Relaxed surfaces of Sc3Zn3N (Fd-3m)

Miller indices refer to the conventional cell with roughly a = 12.1 Å. A slab's termination, or an adsorbate's site, needn't be the most stable one. Unless it was free, the lattice is the bulk crystal's, which may come from another functional.

A (111) slab (8 N, 24 Sc and 24 Zn atoms), relaxed in RPBE with the first 39 atoms held:
56
Lattice="8.6284 0 0 -4.3142 7.4724 0 0 0 27.3435" pbc="T T F"
Zn -0.77 2.046 6.232
Zn 5.084 2.046 6.232
Zn 2.157 7.116 6.232
Sc 2.157 1.824 6.475
Sc 0.501 4.692 6.475
Sc 3.813 4.692 6.475
Zn -2.157 6.227 6.748
N 2.157 3.736 7.55
Zn -2.157 3.763 7.626
Zn -4.291 7.459 7.626
Zn -0.024 7.459 7.626
Zn 6.471 1.245 8.528
Sc 0.541 2.803 9.003
Sc 3.773 2.803 9.003
Sc 2.157 5.602 9.003
Zn 2.157 0.389 9.111
Zn -0.742 5.41 9.111
Zn 5.056 5.41 9.111
Sc 4.872 0.322 10.747
Sc 8.071 0.322 10.747
Sc 6.471 3.093 10.747
N 0 2.491 11.173
N 4.314 2.491 11.173
Zn -2.157 6.227 11.173
N 2.157 6.227 11.173
Sc 2.157 1.889 11.598
Sc 0.557 4.66 11.598
Sc 3.757 4.66 11.598
Zn -2.157 4.616 13.245
Zn -3.553 7.033 13.245
Zn -0.762 7.033 13.245
Sc -0.557 2.169 13.36
Sc 4.872 2.169 13.36
Sc 2.157 6.871 13.36
Zn 2.157 3.736 13.867
Zn 2.157 1.245 14.695
N 6.471 1.245 14.695
Zn 0 4.982 14.695
Zn 4.314 4.982 14.695
Zn -2.157 6.227 15.553
Sc 4.864 0.317 15.985
Sc 8.079 0.317 15.985
Sc 6.471 3.102 15.985
Zn 0.782 2.942 16.196
Zn 3.532 2.942 16.196
Zn 2.157 5.324 16.196
Sc 2.157 0.625 17.779
Sc -0.537 5.292 17.779
Sc 4.851 5.292 17.779
N -2.157 3.764 18.171
N -4.29 7.458 18.171
N -0.024 7.458 18.171
Zn 2.157 3.736 18.421
Sc -0.628 2.128 18.579
Sc 4.942 2.128 18.579
Sc 2.157 6.952 18.579

A (111) slab with H added as an adsorbate (1 H, 8 N, 24 Sc and 24 Zn atoms), relaxed in RPBE with the first 39 atoms held:
57
Lattice="8.6284 0 0 -4.3142 7.4724 0 0 0 27.3435" pbc="T T F"
Zn -0.77 2.046 6.232
Zn 5.084 2.046 6.232
Zn 2.157 7.116 6.232
Sc 2.157 1.824 6.475
Sc 0.501 4.692 6.475
Sc 3.813 4.692 6.475
Zn -2.157 6.227 6.748
N 2.157 3.736 7.55
Zn -2.157 3.763 7.626
Zn -4.291 7.459 7.626
Zn -0.024 7.459 7.626
Zn 6.471 1.245 8.528
Sc 0.541 2.803 9.003
Sc 3.773 2.803 9.003
Sc 2.157 5.602 9.003
Zn 2.157 0.389 9.111
Zn -0.742 5.41 9.111
Zn 5.056 5.41 9.111
Sc 4.872 0.322 10.747
Sc 8.071 0.322 10.747
Sc 6.471 3.093 10.747
N 0 2.491 11.173
N 4.314 2.491 11.173
Zn -2.157 6.227 11.173
N 2.157 6.227 11.173
Sc 2.157 1.889 11.598
Sc 0.557 4.66 11.598
Sc 3.757 4.66 11.598
Zn -2.157 4.616 13.245
Zn -3.553 7.033 13.245
Zn -0.762 7.033 13.245
Sc -0.557 2.169 13.36
Sc 4.872 2.169 13.36
Sc 2.157 6.871 13.36
Zn 2.157 3.736 13.867
Zn 2.157 1.245 14.695
N 6.471 1.245 14.695
Zn 0 4.982 14.695
Zn 4.314 4.982 14.695
Zn -2.157 6.227 15.558
Sc 4.861 0.316 15.986
Sc 8.082 0.315 15.986
Sc 6.471 3.105 15.986
Zn 0.784 2.944 16.199
Zn 3.53 2.944 16.2
Zn 2.157 5.321 16.2
Sc 2.159 0.648 17.776
Sc -0.518 5.279 17.776
Sc 4.831 5.282 17.776
N -2.158 3.764 18.175
N -4.289 7.459 18.175
N -0.024 7.457 18.175
Zn 2.156 3.736 18.434
Sc -0.609 2.136 18.567
Sc 4.926 2.141 18.567
Sc 2.154 6.932 18.568
H 6.471 1.245 19.672

A (111) slab with H added as an adsorbate (1 H, 8 N, 24 Sc and 24 Zn atoms), relaxed in RPBE with the first 38 atoms held:
57
Lattice="8.6284 0 0 -4.3142 7.4724 0 0 0 27.3435" pbc="T T F"
Sc -0.626 2.129 6.269
Sc 4.94 2.129 6.269
Sc 2.157 6.95 6.269
Zn 2.157 3.736 6.426
N -2.157 3.762 6.676
N -4.291 7.459 6.676
N -0.023 7.459 6.676
Sc 2.157 0.621 7.071
Sc -0.541 5.294 7.071
Sc 4.855 5.294 7.071
Zn 0.783 2.943 8.65
Zn 3.531 2.943 8.65
Zn 2.157 5.323 8.65
Sc 4.864 0.318 8.861
Sc 8.078 0.318 8.861
Sc 6.471 3.101 8.861
Zn -2.157 6.227 9.319
Zn 2.157 1.245 10.148
N 6.471 1.245 10.148
Zn 0 4.982 10.148
Zn 4.314 4.982 10.148
Zn 2.157 3.736 10.977
Sc -0.557 2.169 11.484
Sc 4.872 2.169 11.484
Sc 2.157 6.871 11.484
Zn -2.157 4.616 11.598
Zn -3.553 7.033 11.598
Zn -0.762 7.033 11.598
Sc 2.157 1.889 13.245
Sc 0.557 4.66 13.245
Sc 3.757 4.66 13.245
N 0 2.491 13.671
N 4.314 2.491 13.671
Zn -2.157 6.227 13.671
N 2.157 6.227 13.671
Sc 4.872 0.322 14.096
Sc 8.071 0.322 14.096
Sc 6.471 3.093 14.096
Zn 2.157 0.385 15.743
Zn -0.745 5.412 15.743
Zn 5.059 5.412 15.743
Sc 0.549 2.808 15.846
Sc 3.765 2.808 15.846
Sc 2.157 5.593 15.846
Zn 6.471 1.245 16.292
N 2.157 3.736 17.153
Zn -2.157 3.788 17.241
Zn -4.269 7.446 17.241
Zn -0.045 7.446 17.241
Zn -2.157 6.227 18.113
Sc 2.157 1.938 18.441
Sc 0.6 4.635 18.441
Sc 3.714 4.635 18.441
Zn -0.777 2.042 18.542
Zn 5.091 2.042 18.542
Zn 2.157 7.124 18.542
H 2.157 3.736 19.651

A (111) slab with OH added as an adsorbate (1 H, 8 N, 1 O, 24 Sc and 24 Zn atoms), relaxed in RPBE with the first 39 atoms held:
58
Lattice="8.6284 0 0 -4.3142 7.4724 0 0 0 27.3435" pbc="T T F"
Zn -0.77 2.046 6.232
Zn 5.084 2.046 6.232
Zn 2.157 7.116 6.232
Sc 2.157 1.824 6.475
Sc 0.501 4.692 6.475
Sc 3.813 4.692 6.475
Zn -2.157 6.227 6.748
N 2.157 3.736 7.55
Zn -2.157 3.763 7.626
Zn -4.291 7.459 7.626
Zn -0.024 7.459 7.626
Zn 6.471 1.245 8.528
Sc 0.541 2.803 9.003
Sc 3.773 2.803 9.003
Sc 2.157 5.602 9.003
Zn 2.157 0.389 9.111
Zn -0.742 5.41 9.111
Zn 5.056 5.41 9.111
Sc 4.872 0.322 10.747
Sc 8.071 0.322 10.747
Sc 6.471 3.093 10.747
N 0 2.491 11.173
N 4.314 2.491 11.173
Zn -2.157 6.227 11.173
N 2.157 6.227 11.173
Sc 2.157 1.889 11.598
Sc 0.557 4.66 11.598
Sc 3.757 4.66 11.598
Zn -2.157 4.616 13.245
Zn -3.553 7.033 13.245
Zn -0.762 7.033 13.245
Sc -0.557 2.169 13.36
Sc 4.872 2.169 13.36
Sc 2.157 6.871 13.36
Zn 2.157 3.736 13.867
Zn 2.157 1.245 14.695
N 6.471 1.245 14.695
Zn 0 4.982 14.695
Zn 4.314 4.982 14.695
Zn -2.157 6.227 15.54
Sc 4.862 0.316 15.99
Sc 8.081 0.316 15.99
Sc 6.471 3.104 15.989
Zn 0.786 2.945 16.199
Zn 3.527 2.945 16.2
Zn 2.157 5.319 16.199
Sc 2.161 0.648 17.76
Sc -0.519 5.278 17.759
Sc 4.829 5.284 17.76
N -2.161 3.781 18.15
N -0.039 7.447 18.149
N -4.274 7.453 18.149
Zn 2.156 3.737 18.457
Sc -0.602 2.135 18.595
Sc 4.922 2.149 18.594
Sc 2.151 6.926 18.596
O 6.47 1.247 19.914
H 6.47 1.247 20.885

A (111) slab with OH added as an adsorbate (1 H, 8 N, 1 O, 24 Sc and 24 Zn atoms), relaxed in RPBE with the first 38 atoms held:
58
Lattice="8.6284 0 0 -4.3142 7.4724 0 0 0 27.3435" pbc="T T F"
Sc -0.626 2.129 6.269
Sc 4.94 2.129 6.269
Sc 2.157 6.95 6.269
Zn 2.157 3.736 6.426
N -2.157 3.762 6.676
N -4.291 7.459 6.676
N -0.023 7.459 6.676
Sc 2.157 0.621 7.071
Sc -0.541 5.294 7.071
Sc 4.855 5.294 7.071
Zn 0.783 2.943 8.65
Zn 3.531 2.943 8.65
Zn 2.157 5.323 8.65
Sc 4.864 0.318 8.861
Sc 8.078 0.318 8.861
Sc 6.471 3.101 8.861
Zn -2.157 6.227 9.319
Zn 2.157 1.245 10.148
N 6.471 1.245 10.148
Zn 0 4.982 10.148
Zn 4.314 4.982 10.148
Zn 2.157 3.736 10.977
Sc -0.557 2.169 11.484
Sc 4.872 2.169 11.484
Sc 2.157 6.871 11.484
Zn -2.157 4.616 11.598
Zn -3.553 7.033 11.598
Zn -0.762 7.033 11.598
Sc 2.157 1.889 13.245
Sc 0.557 4.66 13.245
Sc 3.757 4.66 13.245
N 0 2.491 13.671
N 4.314 2.491 13.671
Zn -2.157 6.227 13.671
N 2.157 6.227 13.671
Sc 4.872 0.322 14.096
Sc 8.071 0.322 14.096
Sc 6.471 3.093 14.096
Zn 2.157 0.387 15.746
Zn -0.743 5.41 15.746
Zn 5.058 5.411 15.746
Sc 0.553 2.81 15.849
Sc 3.762 2.809 15.849
Sc 2.157 5.589 15.849
Zn 6.472 1.245 16.259
N 2.158 3.736 17.169
Zn -2.157 3.797 17.231
Zn -4.261 7.442 17.232
Zn -0.052 7.442 17.23
Zn -2.156 6.227 18.127
Sc 2.158 1.925 18.445
Sc 0.589 4.641 18.445
Sc 3.726 4.641 18.445
Zn -0.793 2.033 18.478
Zn 5.108 2.032 18.478
Zn 2.158 7.143 18.478
O 2.158 3.736 19.812
H 2.158 3.737 20.782

A (111) slab with O added as an adsorbate (8 N, 1 O, 24 Sc and 24 Zn atoms), relaxed in RPBE with the first 39 atoms held:
57
Lattice="8.6284 0 0 -4.3142 7.4724 0 0 0 27.3435" pbc="T T F"
Zn -0.77 2.046 6.232
Zn 5.084 2.046 6.232
Zn 2.157 7.116 6.232
Sc 2.157 1.824 6.475
Sc 0.501 4.692 6.475
Sc 3.813 4.692 6.475
Zn -2.157 6.227 6.748
N 2.157 3.736 7.55
Zn -2.157 3.763 7.626
Zn -4.291 7.459 7.626
Zn -0.024 7.459 7.626
Zn 6.471 1.245 8.528
Sc 0.541 2.803 9.003
Sc 3.773 2.803 9.003
Sc 2.157 5.602 9.003
Zn 2.157 0.389 9.111
Zn -0.742 5.41 9.111
Zn 5.056 5.41 9.111
Sc 4.872 0.322 10.747
Sc 8.071 0.322 10.747
Sc 6.471 3.093 10.747
N 0 2.491 11.173
N 4.314 2.491 11.173
Zn -2.157 6.227 11.173
N 2.157 6.227 11.173
Sc 2.157 1.889 11.598
Sc 0.557 4.66 11.598
Sc 3.757 4.66 11.598
Zn -2.157 4.616 13.245
Zn -3.553 7.033 13.245
Zn -0.762 7.033 13.245
Sc -0.557 2.169 13.36
Sc 4.872 2.169 13.36
Sc 2.157 6.871 13.36
Zn 2.157 3.736 13.867
Zn 2.157 1.245 14.695
N 6.471 1.245 14.695
Zn 0 4.982 14.695
Zn 4.314 4.982 14.695
Zn -2.157 6.226 15.521
Sc 4.865 0.318 15.993
Sc 8.077 0.318 15.993
Sc 6.47 3.101 15.993
Zn 0.783 2.944 16.193
Zn 3.529 2.944 16.194
Zn 2.157 5.322 16.193
Sc 2.166 0.651 17.76
Sc -0.52 5.272 17.76
Sc 4.825 5.287 17.761
N -2.167 3.81 18.124
N -4.248 7.445 18.123
N -0.059 7.429 18.123
Zn 2.154 3.737 18.416
Sc -0.646 2.096 18.662
Sc 4.977 2.129 18.662
Sc 2.138 6.984 18.662
O 6.47 1.246 19.693

A (111) slab with CO added as an adsorbate (1 C, 8 N, 1 O, 24 Sc and 24 Zn atoms), relaxed in RPBE with the first 39 atoms held:
58
Lattice="8.6284 0 0 -4.3142 7.4724 0 0 0 27.3435" pbc="T T F"
Zn -0.77 2.046 6.232
Zn 5.084 2.046 6.232
Zn 2.157 7.116 6.232
Sc 2.157 1.824 6.475
Sc 0.501 4.692 6.475
Sc 3.813 4.692 6.475
Zn -2.157 6.227 6.748
N 2.157 3.736 7.55
Zn -2.157 3.763 7.626
Zn -4.291 7.459 7.626
Zn -0.024 7.459 7.626
Zn 6.471 1.245 8.528
Sc 0.541 2.803 9.003
Sc 3.773 2.803 9.003
Sc 2.157 5.602 9.003
Zn 2.157 0.389 9.111
Zn -0.742 5.41 9.111
Zn 5.056 5.41 9.111
Sc 4.872 0.322 10.747
Sc 8.071 0.322 10.747
Sc 6.471 3.093 10.747
N 0 2.491 11.173
N 4.314 2.491 11.173
Zn -2.157 6.227 11.173
N 2.157 6.227 11.173
Sc 2.157 1.889 11.598
Sc 0.557 4.66 11.598
Sc 3.757 4.66 11.598
Zn -2.157 4.616 13.245
Zn -3.553 7.033 13.245
Zn -0.762 7.033 13.245
Sc -0.557 2.169 13.36
Sc 4.872 2.169 13.36
Sc 2.157 6.871 13.36
Zn 2.157 3.736 13.867
Zn 2.157 1.245 14.695
N 6.471 1.245 14.695
Zn 0 4.982 14.695
Zn 4.314 4.982 14.695
Zn -2.153 6.225 15.477
Sc 4.867 0.308 16.021
Sc 8.084 0.315 16.035
Sc 6.479 3.101 16.022
Zn 0.773 2.94 16.18
Zn 3.531 2.943 16.186
Zn 2.156 5.332 16.181
Sc 2.181 0.658 17.734
Sc -0.519 5.264 17.749
Sc 4.826 5.273 17.736
N -4.146 7.392 18.032
N -2.159 3.881 18.083
N -0.11 7.385 18.088
Zn 2.122 3.753 18.364
Sc -0.601 2.106 18.817
Sc 4.957 2.144 18.76
Sc 2.119 6.941 18.811
C 6.345 1.322 19.974
O 7.439 0.661 20.355

A (111) slab with CO added as an adsorbate (1 C, 8 N, 1 O, 24 Sc and 24 Zn atoms), relaxed in RPBE with the first 38 atoms held:
58
Lattice="8.6284 0 0 -4.3142 7.4724 0 0 0 27.3435" pbc="T T F"
Sc -0.626 2.129 6.269
Sc 4.94 2.129 6.269
Sc 2.157 6.95 6.269
Zn 2.157 3.736 6.426
N -2.157 3.762 6.676
N -4.291 7.459 6.676
N -0.023 7.459 6.676
Sc 2.157 0.621 7.071
Sc -0.541 5.294 7.071
Sc 4.855 5.294 7.071
Zn 0.783 2.943 8.65
Zn 3.531 2.943 8.65
Zn 2.157 5.323 8.65
Sc 4.864 0.318 8.861
Sc 8.078 0.318 8.861
Sc 6.471 3.101 8.861
Zn -2.157 6.227 9.319
Zn 2.157 1.245 10.148
N 6.471 1.245 10.148
Zn 0 4.982 10.148
Zn 4.314 4.982 10.148
Zn 2.157 3.736 10.977
Sc -0.557 2.169 11.484
Sc 4.872 2.169 11.484
Sc 2.157 6.871 11.484
Zn -2.157 4.616 11.598
Zn -3.553 7.033 11.598
Zn -0.762 7.033 11.598
Sc 2.157 1.889 13.245
Sc 0.557 4.66 13.245
Sc 3.757 4.66 13.245
N 0 2.491 13.671
N 4.314 2.491 13.671
Zn -2.157 6.227 13.671
N 2.157 6.227 13.671
Sc 4.872 0.322 14.096
Sc 8.071 0.322 14.096
Sc 6.471 3.093 14.096
Zn 2.157 0.37 15.733
Zn -0.755 5.406 15.73
Zn 5.069 5.406 15.73
Sc 0.556 2.807 15.87
Sc 3.758 2.807 15.87
Sc 2.157 5.589 15.883
Zn 6.471 1.257 16.229
N 2.157 3.769 17.135
Zn -2.157 3.769 17.237
Zn -4.253 7.429 17.242
Zn -0.061 7.429 17.242
Zn -2.157 6.19 18.077
Sc 2.157 1.919 18.537
Zn -0.784 2.026 18.516
Zn 5.098 2.026 18.516
Sc 0.596 4.618 18.542
Sc 3.718 4.618 18.542
Zn 2.157 7.225 18.456
C 2.157 3.534 19.863
O 2.157 4.818 20.122
